Relaxed point defects in Bi2P3N7 (P-421m)

Each is one defect in a periodic cell, named by the atoms that it adds and removes. Nearby atoms may have rearranged, and its site needn't be the most stable one. Unless it was free, the lattice is the bulk crystal's, which may come from another functional.

N in place of one Bi atom (Bi15N57P24, charge -4), loosely relaxed in r2SCAN:
96
Lattice="-7.473 -7.473 0 7.473 -7.473 0 0 -7.473 10.4725" pbc="T T T"
P 0.005 -7.456 0
P -4.775 -8.499 0.056
P -2.673 -6.371 0.089
P 4.777 -6.406 0.135
P 2.676 -8.502 0.186
N -6.264 -8.162 0.697
N -3.655 -7.509 0.679
N -1.215 -14.285 0.832
N -4.439 -9.984 0.761
N -1.209 -6.734 0.836
N -3.045 -4.923 0.809
N -3.096 -12.416 0.853
N 3.098 -9.972 0.906
N 1.217 -8.097 0.918
N 3.739 -7.454 0.851
N 1.044 -12.256 1.409
N -1.045 -10.21 1.421
N 1.082 -4.837 1.411
N -1.139 -2.596 1.38
Bi -1.076 -12.401 2.404
Bi -6.245 -9.808 2.405
Bi 1.247 -10.117 2.508
Bi -1.209 -4.87 2.475
Bi -2.706 -8.356 2.658
Bi 4.951 -8.628 2.795
Bi 2.537 -6.23 2.809
N -4.822 -8.311 3.106
N -2.657 -13.883 3.825
N 2.703 -8.507 3.831
N -2.515 -6.356 3.793
N -4.929 -9.208 4.245
N 2.505 -11.734 4.307
N 4.974 -10.503 4.343
N -0.585 -16.168 4.413
N 0.675 -13.755 4.402
N -0.032 -11.261 4.374
N -2.538 -10.447 4.411
N -0.547 -8.708 4.36
N 0.668 -6.254 4.381
N -4.944 -11.935 4.498
N -0.052 -3.797 4.467
P 1.111 -12.3 5.009
P -1.042 -10.134 5.046
P 6.443 -10.156 5.115
P 1.038 -4.793 5.136
P 3.722 -11.185 5.205
P 0.038 -14.91 5.305
P 4.807 -13.882 5.341
P -3.741 -11.114 5.3
P 0.011 -7.489 5.26
P -2.663 -13.85 5.404
P 2.708 -8.492 5.416
P 2.638 -16.074 5.669
N 3.721 -14.934 5.97
N -3.743 -14.882 6.079
N 4.379 -12.426 6.094
N -1.237 -14.3 6.19
N -3.01 -12.393 6.153
N 3.147 -9.939 6.169
N 1.258 -8.09 6.19
N -1.229 -6.851 6.173
N 1.203 -15.522 6.359
N -4.34 -10.02 6.459
N 1.108 -12.239 6.621
N -1.071 -17.631 6.698
N -6.473 -12.273 6.726
N -1.001 -10.143 6.65
Bi -1.187 -12.388 7.675
Bi 6.259 -12.39 7.688
Bi 1.205 -10.041 7.666
Bi 1.173 -17.493 7.881
Bi -2.538 -16.102 7.971
Bi -4.938 -13.735 7.957
Bi 2.496 -13.734 7.969
Bi -2.524 -8.67 7.965
N -4.763 -15.962 8.932
N 4.762 -13.9 9.03
N -2.661 -13.83 8.969
N 2.668 -15.993 9.078
N -2.516 -18.016 9.534
N -6.83 -13.693 9.511
N 0.659 -13.724 9.533
N 2.502 -11.879 9.517
N -2.538 -10.517 9.511
N -0.696 -8.677 9.485
N 2.484 -19.277 9.556
N -0.039 -18.701 9.611
N -0.647 -16.171 9.594
N -0.001 -11.186 9.67
P 1.038 -19.726 10.318
P -1.067 -17.643 10.327
P 1.048 -12.262 10.312
P -1.08 -10.126 10.284
P 3.734 -18.662 10.448
P 3.723 -11.204 10.415
P -0.004 -7.462 10.379

N in place of one Bi atom (Bi15N57P24, charge -1, atomic moments summing to 0.7 μB), loosely relaxed in r2SCAN:
96
Lattice="-7.473 -7.473 0 7.473 -7.473 0 0 -7.473 10.4725" pbc="T T T"
P -3.719 -11.234 0.021
P 0.019 -7.494 0.02
P -3.722 -3.757 0
P 0.016 -0.019 0
P -4.77 -8.536 0.131
P -2.681 -6.445 0.131
P 2.689 -8.542 0.179
P 4.799 -6.432 0.18
N -3.657 -7.558 0.738
N -6.248 -8.214 0.831
N 3.746 -7.489 0.841
N -2.997 -4.966 0.83
N -1.205 -14.325 0.91
N -3.065 -12.451 0.906
N -4.358 -10 0.924
N 3.114 -10.009 0.913
N 1.235 -8.146 0.908
N -1.215 -6.851 0.92
N 1.043 -12.263 1.425
N -1.036 -10.183 1.411
N -1.035 -2.711 1.434
N 0.996 -4.743 1.457
Bi -6.321 -9.968 2.41
Bi -1.25 -4.901 2.412
Bi -1.024 -12.538 2.506
Bi 1.313 -10.193 2.501
Bi -2.466 -8.76 2.521
Bi 4.91 -8.658 2.825
Bi 2.543 -6.291 2.778
N -4.31 -6.912 3.483
N -2.704 -13.928 3.823
N 2.705 -8.518 3.823
N -4.644 -8.255 3.881
N -2.963 -6.577 3.879
N 0.556 -13.712 4.329
N -4.959 -11.873 4.315
N 2.499 -11.768 4.331
N -2.523 -10.545 4.287
N -0.664 -8.691 4.287
N 0.662 -6.254 4.315
N -0.663 -16.167 4.359
N 0.006 -11.213 4.371
N 4.954 -10.543 4.362
N -0.002 -3.732 4.395
P 1.085 -12.297 5.013
P -1.056 -10.156 5.023
P 6.424 -10.162 5.084
P 1.047 -4.787 5.059
P -0.023 -14.91 5.232
P -3.733 -11.191 5.183
P 3.697 -11.19 5.233
P -0.022 -7.48 5.183
P -2.711 -13.886 5.409
P 2.671 -8.504 5.409
P 2.687 -15.929 5.484
P 4.714 -13.903 5.482
N -3.8 -14.888 6.093
N -3.081 -12.399 6.111
N 4.357 -12.414 6.148
N -4.44 -9.967 6.051
N 1.185 -8.129 6.114
N -1.247 -6.774 6.051
N 1.2 -15.564 6.152
N 3.694 -14.908 6.235
N -1.275 -14.325 6.17
N 3.115 -9.94 6.174
N 1.064 -12.282 6.626
N -1.061 -10.16 6.614
N -1.035 -17.655 6.674
N -6.423 -12.271 6.65
Bi -1.189 -12.403 7.648
Bi 1.181 -10.035 7.644
Bi 1.171 -17.502 7.702
Bi 6.277 -12.389 7.702
Bi -2.573 -16.12 7.997
Bi -4.941 -13.757 8.028
Bi 2.508 -13.728 8.043
Bi -2.556 -8.662 8.083
N -4.798 -16.032 9.006
N -2.666 -13.894 9.006
N 2.69 -16.017 9.061
N 4.795 -13.911 9.061
N 0.008 -18.689 9.607
N -2.513 -18.044 9.569
N -0.64 -16.174 9.569
N -6.817 -13.734 9.586
N 0.645 -13.716 9.615
N -4.952 -11.867 9.585
N 2.503 -11.857 9.615
N -0.001 -11.208 9.637
N -2.516 -10.532 9.577
N -0.679 -8.698 9.576
P 1.055 -19.74 10.336
P -1.043 -17.643 10.297
P 1.035 -12.247 10.334
P -1.049 -10.165 10.304

N in place of one Bi atom (Bi15N57P24, charge -3, atomic moments summing to 0.7 μB), loosely relaxed in r2SCAN:
96
Lattice="-7.473 -7.473 0 7.473 -7.473 0 0 -7.473 10.4725" pbc="T T T"
P 0.019 -7.466 0.006
P -4.758 -8.518 0.085
P -2.67 -6.393 0.103
P 4.791 -6.422 0.138
P 2.684 -8.511 0.191
N -4.431 -10.02 0.742
N -6.254 -8.192 0.741
N -3.62 -7.548 0.703
N -1.206 -14.302 0.846
N -3.078 -12.429 0.84
N -3.044 -4.942 0.832
N 3.109 -9.982 0.919
N 1.229 -8.1 0.924
N 3.741 -7.457 0.854
N -1.196 -6.746 0.853
N 1.059 -12.267 1.42
N -1.032 -10.225 1.415
N 1.094 -4.811 1.398
N -1.102 -2.611 1.383
Bi -6.287 -10.005 2.297
Bi -1.066 -12.414 2.405
Bi 1.293 -10.159 2.516
Bi -1.297 -4.88 2.513
Bi -2.483 -8.393 2.656
Bi 4.959 -8.615 2.82
Bi 2.545 -6.247 2.797
N -4.641 -8.557 3.008
N -2.687 -13.86 3.836
N 2.714 -8.504 3.834
N -2.543 -6.365 3.798
N -5.312 -8.728 4.132
N 2.476 -11.736 4.315
N 4.958 -10.549 4.328
N 0.645 -13.748 4.396
N -4.96 -11.799 4.41
N -0.063 -11.255 4.388
N -2.568 -10.406 4.419
N -0.557 -8.687 4.373
N 0.698 -6.231 4.384
N -0.72 -16.138 4.471
N -0.049 -3.756 4.451
P 1.079 -12.297 5.023
P 6.41 -10.154 5.122
P -1.053 -10.12 5.064
P 1.046 -4.75 5.116
P 3.703 -11.192 5.21
P 0.001 -14.901 5.308
P -3.735 -11.139 5.3
P 0.027 -7.464 5.268
P 4.811 -13.873 5.355
P -2.681 -13.844 5.415
P 2.711 -8.493 5.421
P 2.605 -15.992 5.63
N 3.759 -14.954 5.982
N -3.74 -14.888 6.09
N 4.359 -12.431 6.105
N -1.25 -14.249 6.199
N -3.063 -12.384 6.161
N 3.147 -9.939 6.169
N 1.26 -8.087 6.188
N -1.216 -6.82 6.164
N -4.395 -9.978 6.316
N 1.174 -15.527 6.354
N 1.094 -12.245 6.635
N -1.082 -17.659 6.708
N -6.439 -12.251 6.704
N -1.01 -10.136 6.661
Bi -1.18 -12.382 7.691
Bi 6.278 -12.387 7.694
Bi 1.205 -10.029 7.674
Bi 1.182 -17.496 7.852
Bi -2.539 -16.113 7.988
Bi -4.928 -13.747 7.988
Bi 2.512 -13.725 7.984
Bi -2.528 -8.655 7.988
N -4.762 -15.964 8.955
N 4.777 -13.917 9.03
N -2.658 -13.835 8.984
N 2.678 -16.006 9.082
N -2.496 -18.032 9.521
N -6.806 -13.711 9.541
N 0.661 -13.725 9.538
N 2.516 -11.897 9.499
N -2.526 -10.527 9.533
N -0.681 -8.682 9.494
N -0.014 -18.709 9.612
N -0.633 -16.178 9.594
N -4.969 -11.819 9.569
N 0.018 -11.182 9.655
P 1.056 -19.735 10.327
P -1.048 -17.654 10.319
P 1.058 -12.264 10.295
P -1.068 -10.133 10.28
P 3.745 -11.224 10.398
P 0.014 -7.479 10.405
P -3.728 -11.199 10.463

Bi in place of one N atom (Bi17N55P24, charge +2), loosely relaxed in r2SCAN:
96
Lattice="-7.473 -7.473 0 7.473 -7.473 0 0 -7.473 10.4725" pbc="T T T"
P 3.714 -11.246 0.035
P 0.014 -7.497 0.039
P -4.734 -8.522 0.071
P 2.679 -8.588 0.182
P -2.662 -6.418 0.176
N 4.342 -5.014 0.549
N -4.379 -10.026 0.739
N -6.244 -8.179 0.707
N 6.268 -6.912 0.666
N -3.715 -7.487 0.846
N 3.776 -7.528 0.774
N -3.064 -4.97 0.936
N 3.044 -10.045 0.951
N 1.244 -8.093 1.01
N -1.213 -6.859 0.966
N -1.128 -10.09 1.38
N 1.11 -4.793 1.398
N -1.037 -2.644 1.411
Bi -0.155 -13.277 2.267
Bi -6.21 -9.981 2.396
Bi -2.468 -11.702 2.539
Bi -1.151 -4.822 2.459
Bi 1.2 -9.943 2.681
Bi -2.326 -8.498 2.698
Bi 2.392 -6.373 2.658
Bi 4.952 -8.667 2.756
Bi 2.765 -13.812 2.958
N -2.549 -13.878 3.769
N 2.653 -8.581 3.789
N -4.783 -8.491 3.825
N -2.606 -6.375 3.817
N 5.016 -10.532 4.313
N -0.491 -8.701 4.3
N 0.697 -6.21 4.29
N -0.601 -16.118 4.368
N -4.881 -11.804 4.36
N 2.544 -11.805 4.364
N 0.073 -3.684 4.366
N 0.019 -11.225 4.5
N 0.84 -13.733 4.573
N -2.495 -10.34 4.572
P 6.484 -10.125 5.068
P 1.118 -4.742 5.053
P 1.108 -12.223 5.189
P 3.795 -11.169 5.242
P -0.974 -10.121 5.17
P 0.08 -7.434 5.225
P 0.043 -14.941 5.337
P -3.719 -11.159 5.345
P 2.695 -15.983 5.424
P -2.622 -13.864 5.359
P 4.84 -13.876 5.421
P 2.71 -8.521 5.401
N -3.692 -14.922 5.96
N 3.75 -14.912 6.041
N 4.437 -12.412 6.113
N 3.143 -9.955 6.149
N 1.283 -8.068 6.146
N -1.175 -6.83 6.095
N 1.247 -15.628 6.228
N -1.199 -14.27 6.179
N -3.032 -12.418 6.15
N -4.414 -9.958 6.214
N -1.025 -17.641 6.648
N -6.404 -12.28 6.633
N -0.945 -10.082 6.745
N 1.125 -12.196 6.769
Bi 1.2 -17.471 7.75
Bi 6.322 -12.389 7.663
Bi 1.208 -10.039 7.75
Bi -1.201 -12.435 7.761
Bi -2.497 -16.102 7.943
Bi -4.901 -13.745 7.926
Bi 2.502 -13.816 7.96
Bi -2.579 -8.748 7.956
N 4.773 -14.012 8.878
N -4.671 -15.935 8.966
N 2.617 -16.073 9.082
N -2.607 -13.875 9.072
N -2.502 -17.999 9.415
N -6.839 -13.779 9.352
N 2.449 -11.846 9.399
N -0.672 -8.791 9.427
N -0.584 -16.188 9.577
N 0.651 -13.757 9.6
N -4.963 -11.927 9.597
N -2.55 -10.583 9.594
N -0.043 -18.736 9.658
N -0.027 -11.248 9.657
P 1.011 -19.825 10.249
P 3.703 -11.204 10.225
P 0.032 -7.572 10.237
P -1.073 -17.631 10.27
P 1.053 -12.282 10.274
P -1.079 -10.188 10.288
P 4.772 -13.97 10.453

Bi in place of one N atom (Bi17N55P24, charge +4), loosely relaxed in r2SCAN:
96
Lattice="-7.473 -7.473 0 7.473 -7.473 0 0 -7.473 10.4725" pbc="T T T"
P 3.713 -3.751 0.033
P 2.674 -8.536 0.097
P -2.727 -6.471 0.079
P -4.827 -8.556 0.156
P 4.782 -6.431 0.154
N 3 -10.097 0.642
N -3.191 -4.97 0.615
N -3.77 -7.493 0.822
N 3.771 -7.546 0.817
N -1.216 -14.305 0.946
N -6.287 -8.155 0.91
N 1.225 -8.096 0.897
N -1.258 -6.877 0.861
N -3.117 -12.462 0.966
N -4.387 -9.998 0.976
N -1.102 -10.126 1.432
N 1.099 -4.867 1.443
N -1.309 -2.761 1.423
Bi 4.083 -11.091 2.461
Bi -6.286 -10.059 2.514
Bi -1.267 -12.303 2.55
Bi 1.01 -9.728 2.636
Bi -2.607 -8.772 2.598
Bi -0.859 -5.325 2.565
Bi 5.275 -8.267 2.738
Bi 2.618 -6.253 2.67
Bi 2.451 -13.972 2.881
N -2.596 -13.748 3.801
N 2.672 -8.581 3.769
N -4.891 -8.55 3.801
N -2.805 -6.352 3.78
N -0.598 -8.714 4.214
N 0.614 -6.244 4.224
N -4.979 -11.839 4.265
N -2.516 -10.592 4.257
N -0.612 -16.156 4.406
N 0.676 -13.712 4.408
N -0.002 -11.204 4.423
N -0.04 -3.75 4.408
N 2.535 -11.831 4.468
N 4.924 -10.487 4.561
P 1.055 -12.233 5.141
P -1.077 -10.16 5.059
P 1.053 -4.776 5.053
P -3.757 -11.206 5.201
P 6.431 -10.155 5.157
P -0.019 -7.472 5.182
P 0.011 -14.923 5.323
P 2.642 -16.004 5.42
P 4.734 -13.879 5.382
P -2.664 -13.85 5.413
P 3.711 -11.194 5.445
P 2.676 -8.523 5.37
N -3.701 -14.962 5.955
N 3.689 -14.932 6.024
N -1.256 -6.84 6.041
N -3.127 -12.418 6.124
N -4.399 -9.987 6.091
N 1.214 -8.069 6.082
N 1.22 -15.584 6.205
N -1.227 -14.247 6.164
N 4.364 -12.459 6.249
N 3.023 -9.943 6.252
N -6.397 -12.33 6.619
N -1.116 -10.098 6.623
N -0.998 -17.649 6.734
N 1.016 -12.233 6.724
Bi 1.176 -17.516 7.748
Bi -1.225 -12.409 7.743
Bi 1.155 -9.991 7.75
Bi 6.271 -12.449 7.755
Bi -5.028 -13.792 7.875
Bi -2.53 -8.662 7.935
Bi -2.602 -16.172 8.001
Bi 2.526 -13.748 7.978
N 2.659 -15.959 8.994
N -2.686 -13.992 8.975
N -4.826 -16.084 9.056
N 4.8 -13.855 9.058
N -5.052 -11.888 9.272
N -2.527 -10.597 9.359
N -0.638 -16.212 9.541
N -6.892 -13.788 9.494
N 0.624 -13.731 9.549
N -2.544 -18.048 9.606
N 2.491 -11.861 9.611
N -0.732 -8.734 9.606
N -0.047 -18.731 9.666
N -0.026 -11.219 9.72
P -3.815 -11.268 10.111
P 1.038 -19.797 10.297
P -1.074 -17.648 10.299
P 1.038 -12.29 10.309
P -1.15 -10.203 10.294
P -0.012 -14.974 10.418
P -0.021 -7.517 10.451

Bi in place of one N atom (Bi17N55P24, charge +6), loosely relaxed in r2SCAN:
96
Lattice="-7.473 -7.473 0 7.473 -7.473 0 0 -7.473 10.4725" pbc="T T T"
P 2.678 -8.526 0.143
P -2.656 -6.436 0.117
P 4.795 -6.424 0.179
P -4.798 -8.49 0.259
N 3.72 -7.464 0.807
N -1.228 -14.322 0.912
N -3.09 -12.422 0.904
N -4.366 -9.973 0.943
N 3.131 -9.974 0.921
N 1.213 -8.159 0.874
N -3.748 -7.409 0.88
N -1.214 -6.824 0.876
N -3.067 -4.932 0.859
N -6.308 -8.072 0.965
N 1.109 -12.262 1.442
N -1.125 -10.068 1.445
N 1.13 -4.906 1.403
N -1.03 -2.707 1.449
Bi 1.102 -9.971 2.431
Bi -1.016 -5.014 2.44
Bi -1.47 -12.232 2.513
Bi -6.037 -10.412 2.481
Bi 3.067 -13.17 2.572
Bi 4.802 -8.837 2.609
Bi -2.509 -8.61 2.751
Bi 2.553 -6.449 2.846
Bi 0.649 -14.774 3.039
N -2.699 -13.892 3.772
N 2.636 -8.612 3.842
N -5.002 -8.417 3.796
N -2.557 -6.341 3.841
N -0.63 -16.195 4.241
N -4.991 -11.849 4.301
N -2.528 -10.586 4.277
N 4.943 -10.584 4.333
N 2.547 -11.743 4.44
N -0.006 -11.22 4.45
N -0.675 -8.707 4.373
N 0.668 -6.298 4.392
N -0.043 -3.849 4.464
P 6.412 -10.202 4.915
P -1.112 -10.143 5.108
P 1.058 -4.846 5.129
P -3.769 -11.195 5.224
P 1.187 -11.809 5.298
P -0.001 -7.503 5.302
P 2.601 -15.927 5.407
P -2.711 -13.886 5.366
P 4.818 -13.86 5.435
P 3.813 -11.164 5.366
P 2.675 -8.545 5.433
P -0.366 -15.597 5.811
N -3.768 -14.917 6.048
N 3.721 -14.917 6.015
N -1.224 -14.257 6.072
N -3.119 -12.423 6.123
N -4.415 -9.941 6.083
N 1.203 -15.433 6.174
N 4.451 -12.406 6.211
N 3.136 -9.96 6.244
N 1.218 -8.152 6.203
N -1.227 -6.851 6.216
N -0.94 -17.058 6.437
N -6.377 -12.269 6.702
N -1.123 -10.173 6.682
N 1.076 -12.246 6.759
Bi -1.225 -12.381 7.725
Bi 1.335 -17.554 7.884
Bi -4.963 -13.676 7.896
Bi 6.279 -12.571 7.898
Bi 1.187 -9.878 7.931
Bi -2.509 -8.711 7.921
Bi 2.557 -13.78 7.994
Bi -2.7 -16.116 8.118
N 2.693 -16.039 9.031
N -2.69 -13.9 9.023
N 4.831 -13.892 9.059
N -4.854 -15.974 9.152
N -0.679 -16.153 9.546
N -6.874 -13.68 9.537
N 0.682 -13.744 9.542
N -4.978 -11.78 9.521
N -2.482 -10.561 9.543
N -0.58 -8.727 9.535
N -2.524 -18.012 9.579
N 2.526 -11.839 9.562
N 0.007 -18.634 9.706
N 0.004 -11.243 9.664
P 1.049 -19.708 10.336
P -1.076 -17.581 10.316
P 1.083 -12.301 10.279
P -1.03 -10.18 10.335
P 3.744 -18.63 10.414
P 0.011 -14.955 10.435
P 7.436 -14.923 10.423
P 3.736 -11.201 10.462

Bi in place of one N atom (Bi17N55P24, charge -2), loosely relaxed in r2SCAN:
96
Lattice="-7.473 -7.473 0 7.473 -7.473 0 0 -7.473 10.4725" pbc="T T T"
P -4.739 -8.48 0.111
P -2.629 -6.424 0.079
P 4.762 -6.401 0.137
P 2.723 -8.537 0.18
N -1.196 -14.166 0.724
N -6.263 -8.217 0.672
N -2.867 -4.898 0.676
N -3.789 -7.334 0.808
N 3.127 -10.005 0.899
N -4.31 -9.915 0.885
N 1.255 -8.1 0.904
N 3.796 -7.51 0.869
N -1.204 -6.857 0.865
N 4.287 -4.966 0.874
N 1.1 -12.13 1.383
N -1.038 -10.056 1.4
N 1.056 -4.849 1.404
N -1.092 -2.676 1.402
Bi 1.057 -9.986 2.444
Bi -1.047 -4.905 2.37
Bi -6.264 -9.87 2.534
Bi -1.378 -12.317 2.623
Bi 2.963 -13.014 2.668
Bi -2.672 -8.592 2.823
Bi 2.572 -6.306 2.767
Bi 4.952 -8.763 2.878
Bi 0.526 -14.493 3.079
N 2.74 -8.535 3.833
N -2.71 -13.858 3.855
N -4.726 -8.735 3.902
N -2.644 -6.47 3.871
N -0.648 -8.705 4.314
N 0.626 -6.239 4.314
N -4.936 -11.886 4.383
N 4.949 -10.838 4.374
N -2.541 -10.527 4.393
N 0.066 -3.672 4.446
N 2.451 -11.697 4.461
N -0.073 -11.264 4.455
N -1.173 -16.313 4.847
P -1.066 -10.149 5.104
P 1.075 -4.799 5.093
P 1.03 -12.31 5.223
P 6.311 -10.389 5.229
P -0.007 -7.478 5.214
P -3.744 -11.208 5.296
P 3.709 -11.236 5.349
P -0.143 -15.158 5.373
P -2.677 -13.851 5.445
P 4.751 -13.932 5.446
P 2.717 -8.515 5.417
P 2.665 -16.082 5.454
N 3.663 -14.966 6.085
N -3.737 -14.901 6.09
N 1.234 -8.118 6.099
N -1.239 -6.866 6.143
N 1.163 -15.747 6.193
N -1.191 -14.16 6.185
N 4.287 -12.511 6.25
N -3.079 -12.412 6.193
N 3.187 -9.93 6.228
N -4.37 -10.027 6.261
N -6.397 -12.337 6.672
N -1.07 -10.099 6.686
N -1.108 -17.968 6.806
N 1.073 -12.028 6.834
Bi -1.153 -12.362 7.742
Bi 1.228 -17.521 7.81
Bi 6.361 -12.519 7.787
Bi 1.15 -9.938 7.754
Bi -2.555 -16.203 7.967
Bi -4.854 -13.732 7.978
Bi 2.557 -13.68 7.98
Bi -2.583 -8.667 7.982
N -4.64 -15.987 8.996
N -2.611 -13.961 8.974
N 4.653 -13.886 9.029
N 2.668 -16.014 9.07
N -0.576 -16.18 9.521
N -6.718 -13.694 9.535
N 0.652 -13.699 9.546
N -4.923 -11.81 9.518
N -2.502 -10.473 9.495
N -0.71 -8.652 9.506
N -0.013 -18.704 9.63
N -2.49 -18.031 9.566
N 2.493 -11.784 9.552
N 0.005 -11.166 9.66
P 1.093 -19.691 10.292
P -1.035 -17.609 10.301
P 1.056 -12.243 10.299
P -1.058 -10.109 10.293
P 0.034 -14.948 10.441
P -3.686 -11.162 10.394
P 0.004 -7.436 10.358
P -3.738 -18.647 10.466

Bi in place of one N atom (Bi17N55P24, charge -4), relaxed in r2SCAN:
96
Lattice="-7.473 -7.473 0 7.473 -7.473 0 0 -7.473 10.4725" pbc="T T T"
P 0.043 -7.453 0.01
P -2.598 -6.455 0.032
P -4.724 -8.504 0.097
P 4.785 -6.399 0.099
P 2.75 -8.535 0.165
N -2.904 -4.919 0.486
N -1.14 -14.109 0.584
N -6.259 -8.252 0.619
N 3.102 -10.024 0.8
N -3.747 -7.381 0.768
N 4.31 -4.978 0.826
N -4.305 -9.943 0.892
N 1.295 -8.07 0.933
N 3.87 -7.541 0.853
N -1.213 -6.859 0.868
N 1.239 -12.153 1.34
N -1.088 -2.617 1.344
N -0.997 -10.051 1.418
N 1.154 -4.778 1.411
Bi -6.279 -10.102 2.437
Bi 1.143 -10.015 2.442
Bi -1.61 -4.749 2.615
Bi 3.003 -13.051 2.687
Bi -1.442 -12.312 2.685
Bi -2.691 -8.595 2.833
Bi 5.189 -8.621 2.77
Bi 2.47 -6.383 2.798
Bi 0.358 -14.594 2.985
N -2.818 -13.775 3.877
N -4.758 -8.718 3.869
N 2.581 -8.521 3.865
N -2.593 -6.507 3.952
N -4.955 -11.872 4.376
N -0.074 -11.274 4.438
N -2.546 -10.526 4.415
N -0.644 -8.699 4.374
N 0.625 -6.228 4.407
N 2.48 -11.709 4.462
N 5.028 -10.952 4.528
N 0.122 -3.582 4.552
N -1.252 -16.311 4.974
P -1.059 -10.152 5.115
P 1.073 -4.778 5.128
P 1.037 -12.338 5.194
P -0.185 -15.132 5.338
P -3.772 -11.195 5.302
P 6.335 -10.38 5.336
P -0.007 -7.477 5.283
P 2.627 -16.067 5.42
P -2.726 -13.825 5.449
P 3.711 -11.262 5.403
P 2.676 -8.518 5.422
P 4.748 -13.946 5.518
N 3.644 -14.982 6.086
N -3.746 -14.917 6.077
N -1.215 -14.092 6.144
N 1.138 -15.696 6.162
N -3.139 -12.398 6.231
N -4.408 -10.008 6.24
N 3.178 -9.939 6.233
N 1.222 -8.105 6.198
N -1.248 -6.875 6.222
N 4.235 -12.546 6.336
N -6.376 -12.325 6.711
N -1.066 -10.136 6.693
N 1.062 -12.061 6.804
N -1.083 -17.991 6.908
Bi -1.143 -12.364 7.733
Bi 1.218 -17.502 7.825
Bi 1.196 -9.971 7.785
Bi -4.86 -13.72 7.917
Bi 6.37 -12.531 7.857
Bi -2.581 -8.661 7.944
Bi -2.547 -16.189 7.963
Bi 2.537 -13.693 7.974
N -2.567 -14.035 8.925
N -4.621 -16.035 8.983
N 4.625 -13.895 8.995
N 2.668 -15.979 9.058
N -4.925 -11.763 9.385
N -2.486 -10.43 9.444
N -0.672 -8.646 9.422
N -0.52 -16.179 9.541
N -6.635 -13.696 9.497
N 2.512 -11.754 9.499
N -2.461 -18.006 9.583
N 0.676 -13.683 9.59
N 0.006 -18.712 9.652
N 0.023 -11.161 9.658
P -1.045 -10.091 10.245
P 1.152 -19.691 10.259
P -1.003 -17.598 10.323
P 1.086 -12.222 10.326
P -3.688 -11.16 10.294
P 0.046 -7.436 10.284
P -3.717 -18.656 10.444

Bi in place of one N atom (Bi17N55P24, charge +3, atomic moments summing to 0.8 μB), loosely relaxed in r2SCAN:
96
Lattice="-7.473 -7.473 0 7.473 -7.473 0 0 -7.473 10.4725" pbc="T T T"
P 0.014 -7.504 0.035
P 4.798 -6.49 0.01
P -3.736 -3.771 0.004
P -4.733 -8.524 0.085
P 2.705 -8.589 0.166
P -2.654 -6.424 0.17
N 4.336 -5.005 0.54
N -4.389 -10.05 0.706
N -6.214 -8.127 0.801
N -3.689 -7.506 0.849
N 3.794 -7.536 0.781
N 6.282 -6.86 0.757
N 3.065 -10.045 0.939
N -3.06 -4.974 0.917
N 1.258 -8.094 1.01
N -1.202 -6.862 0.98
N -1.174 -10.194 1.403
N 1.105 -4.811 1.394
N -1.036 -2.635 1.427
Bi -6.246 -9.956 2.431
Bi -0.498 -13.041 2.511
Bi -2.903 -11.464 2.525
Bi -1.185 -4.813 2.478
Bi 2.312 -6.439 2.595
Bi 1.268 -10.02 2.655
Bi 4.965 -8.69 2.717
Bi -2.241 -8.412 2.695
Bi 2.693 -13.854 2.878
N -2.452 -13.785 3.752
N 2.632 -8.605 3.754
N -4.768 -8.508 3.82
N -2.662 -6.363 3.795
N -0.589 -16.142 4.342
N 2.544 -11.82 4.328
N 5.023 -10.551 4.292
N -0.485 -8.72 4.309
N 0.693 -6.225 4.286
N -4.859 -11.823 4.412
N 0.087 -3.697 4.372
N 0.795 -13.75 4.48
N -0.001 -11.275 4.465
N -2.49 -10.396 4.569
P 6.484 -10.144 5.066
P 1.129 -4.76 5.064
P 1.121 -12.242 5.159
P 3.796 -11.182 5.221
P -0.968 -10.149 5.155
P 0.078 -7.446 5.231
P 0.048 -14.969 5.316
P 2.711 -15.987 5.422
P 4.829 -13.87 5.409
P -2.585 -13.847 5.359
P -3.709 -11.171 5.4
P 2.716 -8.52 5.367
N -3.673 -14.916 5.876
N 3.765 -14.92 6.041
N 4.426 -12.415 6.108
N 3.147 -9.955 6.114
N 1.297 -8.07 6.137
N -1.181 -6.826 6.08
N 1.261 -15.613 6.207
N -1.173 -14.278 6.17
N -3.012 -12.429 6.195
N -4.394 -9.953 6.243
N -1.027 -17.637 6.645
N -6.401 -12.294 6.645
N 1.146 -12.241 6.73
N -0.919 -10.11 6.729
Bi 6.327 -12.392 7.685
Bi 1.239 -10.035 7.737
Bi 1.216 -17.489 7.767
Bi -1.181 -12.44 7.778
Bi -2.49 -16.118 7.94
Bi 2.519 -13.816 7.95
Bi -4.91 -13.743 7.929
Bi -2.536 -8.724 7.965
N 4.808 -14.018 8.905
N -4.698 -15.946 8.979
N 2.634 -16.073 9.069
N -2.595 -13.89 9.07
N -2.494 -18.019 9.385
N -6.802 -13.762 9.417
N 2.441 -11.858 9.366
N -4.94 -11.89 9.543
N -0.632 -8.748 9.494
N -0.598 -16.205 9.608
N 0.641 -13.764 9.592
N -2.519 -10.562 9.595
N -0.02 -18.74 9.66
N -0.01 -11.228 9.669
P 3.7 -11.221 10.173
P 1.06 -19.799 10.301
P -1.075 -17.672 10.281
P 1.048 -12.287 10.271
P -1.055 -10.16 10.295
P 0.05 -7.52 10.328
